Relaxed surfaces of PtNi3N (Pm-3m)

Miller indices refer to the conventional cell with roughly a = 3.8 Å. A slab's termination, or an adsorbate's site, needn't be the most stable one. Unless it was free, the lattice is the bulk crystal's, which may come from another functional.

A (100) slab (2 N, 6 Ni and 2 Pt atoms, net moment 2.1 μB), relaxed in RPBE with the first 5 atoms held:
10
Lattice="3.8319 0 0 0 3.8319 0 0 0 19.9679" pbc="T T F"
Pt 0 0 5.896
Ni 1.916 1.916 5.922
Ni 1.916 0 7.776
Ni 0 1.916 7.776
N 1.916 1.916 7.776
Pt 0 0 9.654
Ni 1.916 1.916 9.735
Ni 1.916 0 11.557
Ni 0 1.916 11.557
N 1.916 1.916 11.666

A (100) slab (2 N, 6 Ni and 2 Pt atoms, net moment 2 μB), relaxed in RPBE with the first 5 atoms held:
10
Lattice="3.8319 0 0 0 3.8319 0 0 0 19.9679" pbc="T T F"
N 1.916 1.916 5.822
Ni 1.916 0 5.907
Ni 0 1.916 5.907
Pt 0 0 7.776
Ni 1.916 1.916 7.776
Ni 1.916 0 9.682
Ni 0 1.916 9.682
N 1.916 1.916 9.72
Pt 0 0 11.565
Ni 1.916 1.916 11.56

A (100) slab with O added as an adsorbate (4 N, 12 Ni, 1 O and 4 Pt atoms, net moment 3.3 μB), relaxed in RPBE with the first 10 atoms held:
21
Lattice="3.8319 3.8319 0 -3.8319 3.8319 0 0 0 19.9679" pbc="T T F"
N -1.916 1.916 5.822
N 1.916 1.916 5.822
Ni 0 1.916 5.907
Ni -1.916 3.832 5.907
Ni 1.916 3.832 5.907
Ni 0 5.748 5.907
Pt 0 0 7.776
Ni -1.916 1.916 7.776
Ni 1.916 1.916 7.776
Pt 0 3.832 7.776
Ni 1.916 3.807 9.626
Ni 0.007 1.903 9.714
Ni -1.916 3.816 9.741
N -1.916 5.7 9.686
Ni -0.007 5.735 9.714
N 1.916 5.712 9.706
Ni -1.916 2.091 11.546
Ni -1.916 5.368 11.608
Pt 0.2 3.789 11.666
Pt 3.632 3.789 11.666
O 1.916 3.095 12.613

A (100) slab with O added as an adsorbate (4 N, 12 Ni, 1 O and 4 Pt atoms, net moment 3.2 μB), relaxed in RPBE with the first 10 atoms held:
21
Lattice="3.8319 3.8319 0 -3.8319 3.8319 0 0 0 19.9679" pbc="T T F"
N -1.916 1.916 5.822
N 1.916 1.916 5.822
Ni 0 1.916 5.907
Ni -1.916 3.832 5.907
Ni 1.916 3.832 5.907
Ni 0 5.748 5.907
Pt 0 0 7.776
Ni -1.916 1.916 7.776
Ni 1.916 1.916 7.776
Pt 0 3.832 7.776
Ni -0.012 1.849 9.724
N 1.891 1.891 9.676
Ni -1.983 3.82 9.724
Ni 1.927 3.804 9.685
N 1.889 5.721 9.709
Ni -0.028 5.759 9.685
Pt -0.029 3.803 11.493
Ni 1.904 5.736 11.547
Ni 1.851 1.851 11.618
Pt 3.805 3.805 11.692
O 2.729 2.729 12.903

A (100) slab (4 N, 12 Ni and 4 Pt atoms, net moment 4.2 μB), relaxed in RPBE with the first 10 atoms held:
20
Lattice="3.8319 3.8319 0 -3.8319 3.8319 0 0 0 19.9679" pbc="T T F"
N -1.916 1.916 5.822
N 1.916 1.916 5.822
Ni 0 1.916 5.907
Ni -1.916 3.832 5.907
Ni 1.916 3.832 5.907
Ni 0 5.748 5.907
Pt 0 0 7.776
Ni -1.916 1.916 7.776
Ni 1.916 1.916 7.776
Pt 0 3.832 7.776
Ni 0 1.912 9.682
Ni -1.916 3.826 9.679
Ni 1.916 3.826 9.685
N -1.916 5.741 9.723
Ni 0 5.744 9.682
N 1.916 5.739 9.723
Ni 1.916 1.916 11.563
Pt -3.819 3.824 11.567
Pt -0.013 3.824 11.567
Ni 1.916 5.729 11.563

A (100) slab with CO added as an adsorbate (1 C, 4 N, 12 Ni, 1 O and 4 Pt atoms, net moment 3.8 μB), relaxed in RPBE with the first 10 atoms held:
22
Lattice="3.8319 3.8319 0 -3.8319 3.8319 0 0 0 19.9679" pbc="T T F"
N -1.916 1.916 5.822
N 1.916 1.916 5.822
Ni 0 1.916 5.907
Ni -1.916 3.832 5.907
Ni 1.916 3.832 5.907
Ni 0 5.748 5.907
Pt 0 0 7.776
Ni -1.916 1.916 7.776
Ni 1.916 1.916 7.776
Pt 0 3.832 7.776
Ni 0.008 1.916 9.643
Ni -1.9 3.834 9.713
Ni 1.933 3.829 9.713
N -1.897 5.748 9.708
Ni 0.001 5.747 9.703
N 1.913 5.748 9.725
Ni -1.646 5.748 11.591
Ni 1.71 5.748 11.557
Pt 0.034 0.247 11.676
Pt 0.034 3.585 11.676
C 0.519 1.916 12.82
O 0.57 1.917 14.021

A (100) slab with CO added as an adsorbate (1 C, 4 N, 12 Ni, 1 O and 4 Pt atoms, net moment 4.4 μB), relaxed in RPBE with the first 10 atoms held:
22
Lattice="3.8319 3.8319 0 -3.8319 3.8319 0 0 0 19.9679" pbc="T T F"
N -1.916 1.916 5.822
N 1.916 1.916 5.822
Ni 0 1.916 5.907
Ni -1.916 3.832 5.907
Ni 1.916 3.832 5.907
Ni 0 5.748 5.907
Pt 0 0 7.776
Ni -1.916 1.916 7.776
Ni 1.916 1.916 7.776
Pt 0 3.832 7.776
N -1.916 1.916 9.729
Ni 0 1.856 9.697
N 1.916 1.916 9.729
Ni -1.975 3.832 9.695
Ni 1.975 3.832 9.695
Ni 0 5.806 9.693
Pt 0 3.831 11.504
Ni -1.911 5.75 11.56
Ni 1.911 5.75 11.56
Pt 0 0.007 11.815
C 0 7.656 13.668
O 0 7.646 14.829

A (100) slab with CO added as an adsorbate (1 C, 4 N, 12 Ni, 1 O and 4 Pt atoms, net moment 5 μB), relaxed in RPBE with the first 10 atoms held:
22
Lattice="3.8319 3.8319 0 -3.8319 3.8319 0 0 0 19.9679" pbc="T T F"
N -1.916 1.916 5.822
N 1.916 1.916 5.822
Ni 0 1.916 5.907
Ni -1.916 3.832 5.907
Ni 1.916 3.832 5.907
Ni 0 5.748 5.907
Pt 0 0 7.776
Ni -1.916 1.916 7.776
Ni 1.916 1.916 7.776
Pt 0 3.832 7.776
N -1.916 1.916 9.725
Ni 0 1.916 9.678
N 1.916 1.916 9.725
Ni -1.916 3.832 9.678
Ni 1.916 3.832 9.678
Ni 0 5.748 9.678
Pt 0 0 11.53
Pt 0 3.832 11.53
Ni -1.916 1.916 11.557
Ni 1.916 1.916 11.646
C 1.916 1.916 13.402
O 1.916 1.916 14.558
